Relaxed point defects in Zr3Ta3N (Fd-3m)

Each is one defect in a periodic cell, named by the atoms that it adds and removes. Nearby atoms may have rearranged, and its site needn't be the most stable one. Unless it was free, the lattice is the bulk crystal's, which may come from another functional.

One interstitial N atom (N13Ta36Zr36), relaxed in r2SCAN with the lattice free:
85
Lattice="-6.3146 0 6.3146 0 0 12.6292 0 18.9479 -31.5729" pbc="T T T"
N -1.571 17.373 -26.85
Zr -1.571 17.373 -24.569
Ta -0.002 15.796 -22.104
Ta -2.629 16.317 -21.594
Ta -0.512 18.43 -21.594
Zr -1.571 13.39 -20.535
Zr -5.605 17.373 -20.535
Ta -0.512 16.317 -19.476
Ta -2.629 18.43 -19.476
Ta -3.14 15.796 -18.966
Ta -5.758 15.242 -18.408
Zr -0.743 14.216 -17.375
Zr -4.728 18.195 -17.378
Zr -1.571 17.373 -16.501
Ta -3.698 15.242 -16.348
Ta -3.148 12.621 -15.798
Ta -0.52 12.109 -15.272
Zr -1.571 15.089 -14.22
Zr -3.851 17.373 -14.22
Zr -4.725 14.216 -13.392
Ta -0.521 9.999 -13.17
Ta -2.622 12.109 -13.169
Ta -3.148 9.479 -12.643
N -6.307 12.631 -12.642
N -3.194 15.745 -12.597
Zr -0.746 7.899 -11.063
Zr -4.728 11.882 -11.063
Zr -2.399 14.216 -11.066
Zr -4.728 16.552 -11.063
Zr -1.571 11.057 -10.237
Ta -3.679 8.951 -10.014
Ta -6.308 9.479 -9.483
N -3.149 12.631 -9.484
N -6.262 15.745 -9.529
Ta -0.521 5.799 -8.956
Zr -4.731 14.216 -8.734
Zr -1.571 8.726 -7.906
Zr -3.902 11.057 -7.907
Zr -4.728 7.899 -7.081
Ta -2.621 5.799 -6.856
N -3.151 9.478 -6.326
Ta -6.308 12.621 -6.329
Ta -3.68 13.163 -5.796
Zr -1.57 11.057 -5.574
Zr -2.396 7.899 -4.749
Zr -4.728 10.224 -4.749
Zr -1.57 4.742 -3.923
Ta -5.776 13.163 -3.701
N -3.151 6.321 -3.171
N -6.306 9.478 -3.171
Ta -2.621 9.999 -2.641
Zr -4.728 7.899 -2.416
Zr -1.571 2.409 -1.591
Zr -3.902 4.742 -1.591
Zr -1.571 7.073 -1.591
Zr -5.554 11.057 -1.591
N -3.149 3.167 -0.013
Ta -6.308 6.32 -0.014
Ta -3.679 6.848 0.517
Ta -5.777 8.951 0.517
Zr -1.571 4.742 0.74
Zr -2.399 1.583 1.569
Zr -4.728 3.916 1.566
Ta -5.777 6.848 2.615
N -6.307 3.167 3.145
Ta -3.148 6.32 3.146
Ta -2.622 3.689 3.672
Zr -4.725 1.583 3.895
Zr -1.571 0.709 4.723
Zr -5.554 4.742 4.723
Ta -0.52 3.689 5.775
Ta -3.148 3.177 6.3
N -6.306 6.321 6.303
Ta -5.776 2.636 6.833
Ta -3.698 0.556 6.851
Zr -0.743 1.583 7.878
Zr -4.728 5.575 7.881
Ta -5.758 0.556 8.911
Ta -3.68 2.636 8.929
Ta -3.14 0.002 9.469
Ta -6.308 3.177 9.461
Zr -4.731 1.583 11.866
Ta -0.002 0.002 12.607
N -6.262 0.053 12.661
N -3.194 0.053 15.729
